Relaxed surfaces of MnCuInSe3 (C2221)

Miller indices refer to the conventional cell with roughly a = 17.4 Å, b = 5.8 Å, c = 5.8 Å. A slab's termination, or an adsorbate's site, needn't be the most stable one. Unless it was free, the lattice is the bulk crystal's, which may come from another functional.

A (011) slab (12 Cu, 12 In, 12 Mn and 36 Se atoms), relaxed in r2SCAN+rVV10:
72
Lattice="8.1718 0 0 0 17.4461 0 0 0 24.8006" pbc="T T F"
Se 2.041 11.516 6.928
Se 5.88 17.371 7.013
Se 1.915 5.823 7.131
Se 6.239 5.86 7.126
Se 2.099 0.006 7.196
Se 6.154 11.652 7.214
In 7.977 0.961 7.881
Cu 4.078 1.086 7.905
In 4.07 6.932 7.868
Cu 8.164 6.888 7.949
Mn 3.948 12.595 7.949
Mn 0.165 12.655 7.946
Cu 2.037 10.566 9.095
Cu 6.183 16.277 9.102
Mn 1.992 4.438 9.208
Mn 6.171 4.489 9.22
Se 4.094 3.019 9.261
Se 0.22 8.833 9.27
In 6.181 10.185 9.329
Se 4.321 14.621 9.362
Se 8.082 14.691 9.371
In 2.158 16.033 9.363
Se 8.148 2.967 9.483
Se 3.902 8.928 9.482
Se 6.243 0.056 11.217
Se 2.053 11.75 11.214
Se 2.172 5.846 11.332
Se 6.028 5.922 11.324
Cu 4.067 7.359 11.313
Cu 0.019 1.469 11.389
In 4.104 1.553 11.42
In 0.042 7.342 11.407
Mn 4.147 13.156 11.402
Mn 8.169 13.216 11.414
Se 1.967 0.056 11.526
Se 6.177 11.67 11.499
Se 0.003 2.947 13.301
Se 4.214 8.779 13.275
Mn 2.033 4.433 13.398
Mn 6.183 4.493 13.387
Cu 6.162 10.192 13.412
In 2.076 10.276 13.381
In 6.138 16.065 13.394
Se 0.153 14.645 13.477
Se 4.008 14.569 13.469
Cu 2.113 16.082 13.487
Se 4.128 3.027 13.587
Se 8.11 8.779 13.584
Se 2.278 0.205 15.319
Se 6.204 11.69 15.318
Se 1.859 5.898 15.438
Se 6.27 5.968 15.429
In 4.022 7.31 15.437
Se 5.961 0.11 15.53
In 8.171 1.462 15.471
Se 2.086 11.742 15.539
Mn 0.009 13.212 15.581
Mn 4.188 13.161 15.593
Cu 4.144 1.843 15.706
Cu 8.169 7.554 15.698
Mn 2.233 3.872 16.851
Mn 6.015 3.931 16.855
In 6.375 9.684 16.919
Cu 2.102 9.809 16.895
Cu 6.188 15.611 16.852
In 2.111 15.655 16.932
Se 0.026 2.928 17.586
Se 4.082 8.729 17.605
Se 4.265 14.546 17.67
Se 8.114 14.583 17.674
Se 0.301 8.648 17.787
Se 4.14 2.793 17.873

A (310) slab (6 Cu, 6 In, 6 Mn and 18 Se atoms), relaxed in r2SCAN+rVV10:
36
Lattice="5.7864 0 0 0 12.2885 0 0 0 24.8266" pbc="T T F"
Se 4.254 7.101 7.006
Se 4.294 3.008 7.105
Se 4.366 11.344 7.167
Cu 5.312 1.077 7.92
Mn 5.351 5.045 7.874
In 5.425 9.129 7.93
Cu 3.192 7.111 9.149
Mn 3.063 3.105 9.214
Se 1.403 1.189 9.344
Se 1.624 5.214 9.304
In 2.913 11.396 9.32
Se 1.676 9.07 9.48
Se 4.473 7.282 11.206
Cu 0.115 9.234 11.317
Mn 0.026 1.072 11.445
Se 4.489 11.212 11.413
Se 4.301 3.086 11.452
In 0.148 5.112 11.452
Se 1.597 1.171 13.413
In 3.04 7.271 13.375
Se 1.406 9.298 13.377
Mn 2.92 11.309 13.382
Cu 3.008 3.149 13.511
Se 1.579 5.101 13.623
Se 4.569 3.312 15.347
In 0.022 0.986 15.504
Se 4.515 7.169 15.524
Se 4.296 11.195 15.484
Mn 0.167 9.277 15.614
Cu 0.296 5.272 15.678
In 2.533 3.254 16.898
Cu 2.418 11.299 16.909
Mn 2.455 7.336 16.953
Se 1.477 1.037 17.658
Se 1.396 9.37 17.725
Se 1.357 5.28 17.822

A (621) slab (12 Cu, 12 In, 12 Mn and 36 Se atoms, net moment 0.1 μB), relaxed in r2SCAN+rVV10 with the first 28 atoms held:
72
Lattice="12.2885 0 0 -4.0642 12.2763 0 0 0 25.5633" pbc="T T F"
Mn -0.971 5.118 10.663
Cu 3.134 5.121 10.671
In 7.219 5.117 10.66
Se 3.266 9.852 11.031
Se 7.178 9.831 11.225
Se -1.004 9.994 11.179
In 1.101 8.531 11.635
Cu 5.186 8.528 11.624
Mn 9.291 8.531 11.632
Se 9.324 1.086 12.026
Se 1.142 0.931 12.092
Se 5.054 1.069 12.229
Cu -0.93 11.943 12.601
In 3.155 11.939 12.591
Mn 7.254 11.94 12.593
Se 3.266 4.398 12.962
Se -1.004 4.539 13.109
Se 7.178 4.377 13.155
In 1.101 3.077 13.565
Cu 5.186 3.073 13.555
Mn 9.291 3.076 13.563
Se 9.367 7.753 14.023
Se 5.259 7.908 13.956
Se 0.99 7.891 14.16
Cu -0.93 6.488 14.532
In 3.155 6.484 14.522
Mn 7.254 6.485 14.524
Se -0.798 11.219 14.893
Se 3.055 8.813 7.117
Se -1.073 8.704 7.16
Se 7.327 8.71 7.226
Mn 0.985 7.938 8.162
In 5.126 7.898 8.195
Se 1.076 11.916 8.181
Se -2.947 12.167 8.225
Cu 9.305 7.978 8.266
Se 4.956 12.104 8.321
Mn -1.017 10.639 8.675
Cu 3.05 10.706 8.694
In 7.186 10.876 8.757
Se 7.28 3.081 9.081
Se 11.197 3.14 9.23
Se 3.009 3.269 9.196
In 5.065 1.768 9.63
Cu 9.288 1.782 9.612
Mn 0.979 1.902 9.697
Se 9.322 6.54 10.136
Se 1.147 6.409 10.159
Se 5.032 6.509 10.364
Se 7.16 11.385 15.036
Se 3.11 11.052 15.076
In -3.05 9.924 15.461
Mn 5.278 9.816 15.649
Mn 7.559 1.098 15.72
Cu 1.073 9.767 15.706
Cu 11.349 1.309 15.781
In 3.204 1.25 15.869
Se 9.426 2.587 16.039
Se 5.447 2.419 16.063
Se 1.024 2.548 16.205
Mn 5.353 4.88 16.284
Cu 1.159 4.853 16.741
Se -0.961 5.728 16.857
Se 7.389 5.957 16.952
Se 3.215 5.885 17.11
Mn 3.235 8.399 17.539
In -0.809 8.133 17.595
Cu 7.212 8.221 17.568
Se -3.03 9.39 17.994
Se 5.319 9.493 18.07
Se 1.164 9.621 18.107
In 9.266 4.302 18.416

A (310) slab (6 Cu, 6 In, 6 Mn and 18 Se atoms), relaxed in r2SCAN+rVV10:
36
Lattice="5.7864 0 0 0 12.2885 0 0 0 24.7057" pbc="T T F"
Se 1.351 0.85 6.939
Se 1.387 5.15 7.109
Se 1.547 9.264 7.076
In 2.429 2.909 7.837
Cu 2.508 11.305 7.793
Mn 2.504 7.184 7.974
Cu 0.287 1.118 9.048
Mn 0.051 5.174 9.233
In 0.128 9.428 9.192
Se 4.414 11.544 9.164
Se 4.511 3.032 9.369
Se 4.462 7.242 9.449
Se 1.458 1.179 11.197
Se 1.613 5.256 11.238
Cu 2.92 7.3 11.308
In 2.995 11.347 11.339
Mn 3.01 3.157 11.401
Se 1.483 9.228 11.446
Mn 0.116 1.193 13.304
Se 4.376 7.409 13.259
In 0.102 5.291 13.366
Cu 0.027 9.337 13.398
Se 4.351 3.171 13.509
Se 4.505 11.381 13.467
Se 1.617 1.317 15.336
Se 1.568 9.396 15.257
Se 1.52 5.093 15.542
In 3.02 7.21 15.513
Mn 2.944 11.464 15.472
Cu 3.18 3.231 15.658
Mn 5.396 9.453 16.732
In 5.322 1.44 16.868
Cu 5.401 5.332 16.913
Se 4.439 7.373 17.629
Se 4.28 11.488 17.597
Se 4.244 3.499 17.767

A (201) slab (6 Cu, 6 In, 6 Mn and 18 Se atoms), relaxed in r2SCAN+rVV10 with the first 14 atoms held:
36
Lattice="5.7702 0 0 -2.8851 10.4678 0 0 0 28.4748" pbc="T T F"
Se 4.408 0.029 11.661
Cu 0 1.994 11.992
Se 4.501 3.998 12.399
Cu 0 6.002 12.805
Se -1.362 7.968 13.136
Mn 0 10.029 13.606
Se 1.362 1.535 13.932
In 2.885 3.592 14.404
Se 1.269 5.598 14.81
In 2.885 7.603 15.215
Se 1.362 9.66 15.688
Mn 0 1.166 16.013
Se 4.408 3.228 16.483
Cu 0 5.193 16.814
Se 4.171 0.866 7.218
Cu 2.791 9.962 8.12
Se 4.271 4.687 8.159
Cu -0.478 2.54 8.426
Se -1.375 8.756 9.148
Mn -0.303 6.501 9.23
In 3.032 0.444 9.47
Se 1.272 2.328 9.994
In 2.922 4.312 10.319
Se 1.475 6.431 10.914
Mn 2.916 8.488 11.18
Se -1.288 7.203 17.22
Cu 0.15 9.101 17.723
Se 1.572 0.632 17.917
Mn 2.888 2.732 18.452
Se 1.484 4.757 18.655
In 5.298 0.333 19.429
In 2.97 6.836 19.365
Se 1.156 8.658 19.846
Mn -0.423 4.459 20.194
Se 4.167 2.3 20.577
Se -1.322 6.376 21.337

A (211) slab (12 Cu, 12 In, 12 Mn and 36 Se atoms, net moment 0.4 μB), relaxed in r2SCAN+rVV10 with the first 28 atoms held:
72
Lattice="8.1718 0 0 -0.0229 19.2651 0 0 0 25.5529" pbc="T T F"
Se 4.101 0.076 10.87
Cu 0.011 4.858 10.983
In 4.097 4.856 10.982
Se -0.003 19.242 11.081
Se 6.251 15.851 11.484
Mn 6.146 1.347 11.594
Mn 2.06 1.353 11.597
Se 1.92 15.747 11.707
Se 0.122 12.305 12.218
Se 3.975 12.307 12.214
Cu 0 17.107 12.209
In 4.086 17.109 12.21
Se 6.138 8.842 12.72
Cu 2.049 13.624 12.833
In 6.135 13.622 12.832
Se 2.057 8.743 12.931
Se 0.14 5.352 13.334
Mn 0.011 10.113 13.444
Mn 4.097 10.119 13.447
Se 3.98 5.248 13.557
Se 2.183 1.806 14.068
Se 6.035 1.808 14.064
Cu 2.06 6.608 14.059
In 6.146 6.61 14.06
Se 0.003 17.608 14.57
In 0.023 3.123 14.682
Cu 4.109 3.125 14.683
Se 4.094 17.509 14.781
Se 4.045 1.379 7.063
Se 8.113 1.464 7.247
Se 2.115 17.352 7.824
Se 5.857 17.198 7.972
Mn 2.096 2.045 8.331
Mn 5.976 2.084 8.337
Se 4.154 13.85 8.441
Cu 4.068 18.685 8.443
Se 7.963 13.883 8.479
In 8.049 18.444 8.515
Se 2.013 10.576 9.065
In 1.99 15.102 9.106
Cu 6.02 15.137 9.136
Se 6.104 10.429 9.237
Se 4.225 7.058 9.629
Mn 4.097 11.753 9.745
Mn 8.086 11.754 9.737
Se 8.056 6.914 9.802
In 2.012 8.286 10.295
Cu 6.234 8.318 10.311
Se 1.938 3.529 10.355
Se 6.249 3.524 10.368
Cu 4.119 15.224 15.243
Se 2.297 13.811 15.277
In 0.201 15.178 15.269
Mn 2.026 18.888 15.369
Mn 6.151 18.886 15.367
Se 6.089 13.955 15.479
Cu 6.175 11.569 15.744
Se 0.11 10.63 15.899
Se 4.078 10.604 15.899
Mn 3.843 8.183 15.966
Mn 0.05 8.23 16.176
Se 1.951 6.774 16.533
Se 6.038 7.036 16.642
Se 4.002 3.699 17.049
Cu 6.11 4.679 17.007
Se 8.084 3.487 17.245
In 2.109 11.932 17.539
Cu 0.032 1.168 17.556
In 4.139 1.238 17.611
Se 6.239 19.129 17.849
Se 1.955 19.152 17.852
In 1.956 4.897 18.717

A (111) slab (6 Cu, 6 In, 6 Mn and 18 Se atoms, net moment 1.1 μB), relaxed in r2SCAN+rVV10 with the first 12 atoms held:
36
Lattice="8.1718 0 0 2.0372 8.9591 0 0 0 25.3975" pbc="T T F"
Se 4.101 1.453 11.148
Se 8.192 1.399 11.375
Mn 6.146 2.846 11.594
Mn 2.06 2.852 11.596
Se 8.312 7.124 12.47
Se 3.98 7.068 12.709
Cu 2.06 8.503 12.919
In 6.146 8.505 12.92
Se 2.183 3.806 13.92
Se 6.035 3.807 13.915
Cu 4.109 5.223 14.249
In 8.195 5.221 14.249
Se 4.001 2.213 7.044
Se 8.107 2.302 7.241
Mn 5.941 3.042 8.201
Mn 2.076 3.132 8.165
Se 4.213 8.048 8.444
Se 7.953 7.974 8.624
Cu 4.118 0.595 8.811
In 8.1 0.308 8.913
Se 1.914 4.801 10.014
Se 6.248 4.76 9.989
In 4.106 6.218 10.218
Cu 8.163 6.286 10.203
Se 8.192 0.484 15.103
Se 4.116 0.556 15.336
Mn 1.984 1.942 15.636
Mn 6.243 1.939 15.605
Cu 6.225 7.364 16.259
Se 4.187 6.25 16.452
Se 8.126 6.116 16.729
In 2.053 7.764 17.158
In 4.158 3.918 17.514
Cu 8.24 3.893 17.486
Se 1.996 2.694 18.034
Se 6.31 2.671 18.004

A (401) slab (6 Cu, 6 In, 6 Mn and 18 Se atoms, net moment 1.5 μB), relaxed in r2SCAN+rVV10 with the first 14 atoms held:
36
Lattice="5.7702 0 0 -2.8851 14.4921 0 0 0 24.5501" pbc="T T F"
Se 4.247 2.338 10.414
In 0 0.241 10.653
Se 1.269 12.707 10.938
In 2.885 10.681 11.223
Se 1.362 8.584 11.462
Mn 2.885 6.614 11.811
Se 1.523 4.514 12.054
Cu 2.885 2.55 12.396
Se 1.616 0.525 12.679
Cu 0 12.993 12.963
Se -1.362 11.029 13.304
Mn 0 8.929 13.547
Se 4.247 6.959 13.897
In 0 4.862 14.136
Se 1.129 8.303 7.199
In 1.728 11.024 7.766
Se 1.251 4.112 7.896
In 2.322 6.431 8.328
Se -1.496 14.377 8.491
Mn 2.356 2.113 8.851
Se -1.503 10.377 9.055
Cu -0.288 12.404 9.169
Cu 0.094 8.487 9.349
Se 4.416 6.5 9.819
Mn -0.04 4.34 10.056
Se 4.181 2.799 14.381
In 0.043 0.804 14.775
Se 1.518 13.114 14.84
Cu 2.327 7.079 15.301
Mn 2.967 11.033 15.42
Se 1.346 9.159 15.575
Cu 2.393 2.983 15.906
Se 1.512 5.091 16.199
Mn -0.427 13.239 16.342
Se 1.57 0.999 16.832
Se -1.071 11.184 17.212

A (621) slab (12 Cu, 12 In, 12 Mn and 36 Se atoms, net moment 0.9 μB), relaxed in r2SCAN+rVV10 with the first 29 atoms held:
72
Lattice="12.2885 0 0 -4.0642 12.2763 0 0 0 25.533" pbc="T T F"
In 1.101 8.531 10.64
Cu 5.186 8.528 10.63
Mn 9.291 8.531 10.638
Se 9.324 1.086 11.031
Se 1.142 0.931 11.098
Se 5.054 1.069 11.235
Cu -0.93 11.943 11.607
In 3.155 11.939 11.597
Mn 7.254 11.94 11.599
Se 3.266 4.398 11.968
Se -1.004 4.539 12.115
Se 7.178 4.377 12.161
In 1.101 3.077 12.571
Cu 5.186 3.073 12.561
Mn 9.291 3.076 12.569
Se 9.367 7.753 13.028
Se 5.259 7.908 12.962
Se 0.99 7.891 13.165
Cu -0.93 6.488 13.538
In 3.155 6.484 13.527
Mn 7.254 6.485 13.53
Se -0.798 11.219 13.898
Se 7.221 11.36 14.046
Se 3.114 11.198 14.092
In -2.964 9.898 14.502
Cu 1.122 9.894 14.491
Mn 5.226 9.897 14.499
Se 5.259 2.453 14.893
Se 9.367 2.298 14.959
Se 4.894 12.181 7.128
Se 1.067 0.005 7.181
Se 1.093 12.141 7.182
Se 7.406 3.202 8.11
Cu 3.019 11.298 8.206
In 7.065 11.476 8.157
Se 11.235 3.143 8.324
Se 3.087 3.398 8.271
Mn -0.964 11.492 8.341
Cu 9.312 1.761 8.603
Mn 1.076 2.015 8.742
In 5.224 1.971 8.702
Se 1.121 6.499 9.102
Se 9.356 6.623 9.09
Se 5.082 6.637 9.155
In 7.21 5.28 9.644
Cu 3.17 5.354 9.641
Mn -0.95 5.197 9.653
Se 3.269 9.868 10.053
Se 7.166 9.852 10.199
Se -1.011 9.975 10.274
Se 0.947 2.431 15.094
In 3.108 1.038 15.501
Mn 7.254 1.074 15.483
Mn 5.239 4.779 15.601
Cu 11.282 0.939 15.669
Cu 1.133 4.673 15.762
Se -0.873 5.841 15.838
Se 7.326 5.931 16.024
Se 3.1 5.949 16.118
Mn 3.034 8.504 16.092
Cu 7.274 8.185 16.608
In 9.446 4.272 16.743
Se 0.915 9.288 16.894
Se 5.229 9.276 16.975
Se -3.093 9.415 17.07
Mn 1.206 11.616 17.547
In 5.49 11.827 17.461
Cu -2.874 11.675 17.655
In -1.102 7.664 17.832
Se 3.203 0.576 18.03
Se 7.299 0.679 17.963
Se 11.639 0.778 18.047

A (621) slab (12 Cu, 12 In, 12 Mn and 36 Se atoms, net moment 0.4 μB), relaxed in r2SCAN+rVV10 with the first 29 atoms held:
72
Lattice="12.2885 0 0 -4.0642 12.2763 0 0 0 25.533" pbc="T T F"
In 1.101 8.531 10.64
Cu 5.186 8.528 10.63
Mn 9.291 8.531 10.638
Se 9.324 1.086 11.031
Se 1.142 0.931 11.098
Se 5.054 1.069 11.235
Cu -0.93 11.943 11.607
In 3.155 11.939 11.597
Mn 7.254 11.94 11.599
Se 3.266 4.398 11.968
Se -1.004 4.539 12.115
Se 7.178 4.377 12.161
In 1.101 3.077 12.571
Cu 5.186 3.073 12.561
Mn 9.291 3.076 12.569
Se 9.367 7.753 13.028
Se 5.259 7.908 12.962
Se 0.99 7.891 13.165
Cu -0.93 6.488 13.538
In 3.155 6.484 13.527
Mn 7.254 6.485 13.53
Se -0.798 11.219 13.898
Se 7.221 11.36 14.046
Se 3.114 11.198 14.092
In -2.964 9.898 14.502
Cu 1.122 9.894 14.491
Mn 5.226 9.897 14.499
Se 5.259 2.453 14.893
Se 9.367 2.298 14.959
Se 4.897 12.169 7.127
Se 1.091 12.115 7.183
Se -2.996 12.248 7.163
Se 7.405 3.181 8.125
Cu 3.021 11.289 8.205
In 7.069 11.471 8.157
Se 11.244 3.121 8.31
Se 3.084 3.37 8.271
Mn -0.97 11.482 8.34
Cu 9.324 1.738 8.61
Mn 1.076 1.984 8.725
In 5.215 1.956 8.689
Se 1.116 6.49 9.107
Se 9.345 6.623 9.089
Se 5.055 6.638 9.179
Mn -0.962 5.188 9.621
Cu 3.149 5.326 9.64
In 7.187 5.286 9.602
Se 3.273 9.866 10.058
Se 7.167 9.856 10.211
Se -1.013 9.972 10.279
Se 0.956 2.444 15.099
Mn 5.289 4.834 15.192
In 3.103 1.022 15.515
Mn 7.231 1.072 15.48
In 9.554 4.792 15.467
Cu 11.35 0.895 15.694
Cu 1.184 4.679 15.751
Se -0.663 6.078 15.973
Se 3.204 5.898 16.102
Se 7.301 5.977 16.051
Mn 3.025 8.456 16.169
Cu 7.329 8.271 16.577
Se 0.886 9.225 16.89
Se 5.245 9.246 16.974
Se -2.977 9.372 17.028
Mn 1.224 11.538 17.505
In 5.505 11.785 17.512
Cu -2.897 11.645 17.631
Se 7.298 0.635 17.941
Se 3.22 0.507 18.017
Se 11.641 0.764 18.066
In -1.073 7.7 18.412

A (311) slab (8 Cu, 8 In, 8 Mn and 24 Se atoms, net moment 0.2 μB), relaxed in r2SCAN+rVV10 with the first 24 atoms held:
48
Lattice="8.1718 0 0 -2.0601 10.6609 0 0 0 25.3111" pbc="T T F"
Se 4.214 6.034 10.513
Se 2.04 9.577 10.514
Se 1.938 2.417 10.616
Se 6.257 2.414 10.62
Se -0.117 5.892 10.714
Se 6.131 9.443 10.705
Mn 6.146 0.043 11.448
In 2.049 7.147 11.446
Cu 6.135 7.145 11.445
Mn 2.06 0.048 11.452
Cu 0.011 3.606 11.455
In 4.097 3.604 11.453
Se 0.14 3.685 13.856
Se 6.138 7.228 13.857
Se 2.183 0.066 13.963
Se 6.035 0.068 13.96
Se 2.057 7.094 14.048
Se 3.98 3.543 14.058
In 0.023 1.256 14.797
Cu 4.109 1.257 14.798
Cu 2.06 4.796 14.788
In 6.146 4.798 14.789
Mn 0.011 8.355 14.791
Mn 4.097 8.36 14.795
Se -0.009 1.286 7.237
Se 2.17 4.711 7.248
Se 5.959 4.772 7.239
Se 0.093 8.361 7.17
Se 4.102 1.13 7.311
Se 3.908 8.228 7.251
Mn 2.098 2.348 8.045
Mn 6.074 2.403 8.045
In -0.007 5.892 8.01
Cu 4.047 5.986 8.014
Cu 2.051 9.518 8.006
In 6.05 9.463 8.014
Mn 3.763 5.981 16.671
In 2.016 9.892 16.846
Mn -0.001 6.075 16.974
Cu 5.967 9.683 17.222
Se 3.938 1.684 17.272
Se 1.879 4.638 17.308
Se -0.165 8.512 17.336
Se -0.104 1.337 17.384
Cu 6.083 2.545 17.362
Se 5.975 4.933 17.427
Se 4.05 8.367 17.36
In 1.87 2.403 19.194

A (712) slab (12 Cu, 12 In, 12 Mn and 36 Se atoms, net moment 0.2 μB), relaxed in r2SCAN+rVV10 with the first 26 atoms held:
72
Lattice="12.9098 0 0 5.1436 12.5711 0 0 0 25.0424" pbc="T T F"
Cu 6.469 0.394 10.694
Se 5.779 6.588 10.759
Cu 5.173 4.262 10.98
Se 4.627 10.531 11.019
Se 11.142 1.919 11.232
Mn 3.876 8.146 11.283
Se 9.724 5.818 11.502
In 15.489 12.033 11.59
In 9.048 3.332 11.879
Se 8.283 9.656 11.862
Se 1.797 0.875 12.237
Mn 7.752 7.219 12.185
Cu 6.455 11.103 12.489
Se 13.531 4.726 12.554
Cu 12.924 2.4 12.775
Se 12.379 8.669 12.814
Se 5.984 0.056 13.026
Mn 11.628 6.284 13.078
Se 4.566 3.955 13.297
In 10.331 10.17 13.384
In 3.89 1.47 13.674
Se 16.035 7.794 13.657
Mn 2.594 5.357 13.98
Se 14.693 11.584 14.032
Se 8.373 2.864 14.349
Cu 14.207 9.241 14.283
Se 16.287 10.393 6.869
Se 9.873 1.721 7.114
Se 8.609 5.687 7.472
Se 7.238 9.707 7.898
Mn 14.895 11.999 8.046
Se 0.577 0.815 8.215
In 8.38 3.3 8.339
Se 12.148 4.519 8.432
Cu 15.562 8.96 8.434
Mn 5.134 10.975 8.539
In 7.116 7.341 8.696
Cu 11.617 2.188 8.79
Se 10.945 8.379 8.865
Cu 10.483 6.036 9.133
Se 9.883 12.431 9.142
Se 3.447 3.72 9.395
Mn 9.22 10.061 9.483
In 2.649 1.235 9.688
In 14.161 4.927 9.898
Se 14.741 7.538 9.992
Se 13.449 11.529 10.052
Mn 12.769 9.083 10.273
Se 6.974 2.747 10.426
Se 7.204 6.831 14.594
Cu 7.687 0.437 14.756
Se 5.872 10.733 14.785
Mn 10.622 3.698 14.963
Mn 6.455 4.446 14.982
Se 12.14 1.823 15.087
Mn 1.379 2.904 15.237
Cu 9.254 7.677 15.324
In 5.138 8.282 15.382
Se 10.976 6.091 15.558
Cu 7.873 11.504 15.662
In 13.437 7.003 15.773
Se 9.615 9.926 15.923
In 16.598 11.825 15.99
Se 3.08 1.211 16.165
Se 2.052 4.994 16.423
In 12.06 10.774 16.42
Mn 5.421 1.97 16.746
Se 14.062 9.226 16.854
Cu 4.224 5.801 17.113
Se 7.399 0.557 17.17
Se 5.925 4.239 17.361
Se 4.271 8.023 17.705

A (712) slab (12 Cu, 12 In, 12 Mn and 36 Se atoms, net moment 0.2 μB), relaxed in r2SCAN+rVV10 with the first 26 atoms held:
72
Lattice="12.9098 0 0 5.1436 12.5711 0 0 0 25.0424" pbc="T T F"
Cu 6.469 0.394 10.694
Se 5.779 6.588 10.759
Cu 5.173 4.262 10.98
Se 4.627 10.531 11.019
Se 11.142 1.919 11.232
Mn 3.876 8.146 11.283
Se 9.724 5.818 11.502
In 15.489 12.033 11.59
In 9.048 3.332 11.879
Se 8.283 9.656 11.862
Se 1.797 0.875 12.237
Mn 7.752 7.219 12.185
Cu 6.455 11.103 12.489
Se 13.531 4.726 12.554
Cu 12.924 2.4 12.775
Se 12.379 8.669 12.814
Se 5.984 0.056 13.026
Mn 11.628 6.284 13.078
Se 4.566 3.955 13.297
In 10.331 10.17 13.384
In 3.89 1.47 13.674
Se 16.035 7.794 13.657
Mn 2.594 5.357 13.98
Se 14.693 11.584 14.032
Se 8.373 2.864 14.349
Cu 14.207 9.241 14.283
Se 16.295 10.38 6.854
Se 9.891 1.718 7.097
Se 8.607 5.679 7.45
Se 7.242 9.693 7.896
Mn 14.934 12.006 8.043
Se 0.541 0.79 8.254
In 8.407 3.293 8.333
Cu 15.563 8.964 8.428
Se 12.075 4.552 8.496
Mn 5.131 10.943 8.542
In 7.145 7.331 8.709
Cu 11.603 2.216 8.812
Se 10.92 8.456 8.886
Cu 10.425 6.132 9.135
Se 9.876 12.456 9.143
Se 3.428 3.73 9.396
Mn 9.192 10.103 9.488
In 2.625 1.246 9.692
In 14.138 4.937 9.897
Se 14.742 7.545 9.988
Se 13.458 11.545 10.028
Mn 12.783 9.102 10.286
Se 6.978 2.753 10.413
Se 7.205 6.844 14.597
Cu 7.713 0.427 14.75
Se 5.799 10.802 14.779
Mn 10.655 3.685 14.922
Mn 6.462 4.454 14.97
Se 12.115 1.785 15.055
Mn 1.333 2.886 15.248
Cu 9.26 7.691 15.317
In 5.156 8.352 15.334
Se 10.962 6.083 15.552
Cu 7.84 11.478 15.625
In 13.408 7.011 15.756
Se 9.616 9.938 15.921
Se 3.056 1.196 16.152
In 16.485 11.806 16.256
Se 14.916 4.989 16.422
In 12.069 10.805 16.374
Mn 5.384 1.969 16.738
Se 14.03 9.22 16.862
Cu 4.174 5.82 17.084
Se 7.376 0.581 17.163
Se 5.873 4.25 17.338
Se 4.284 8.02 17.669
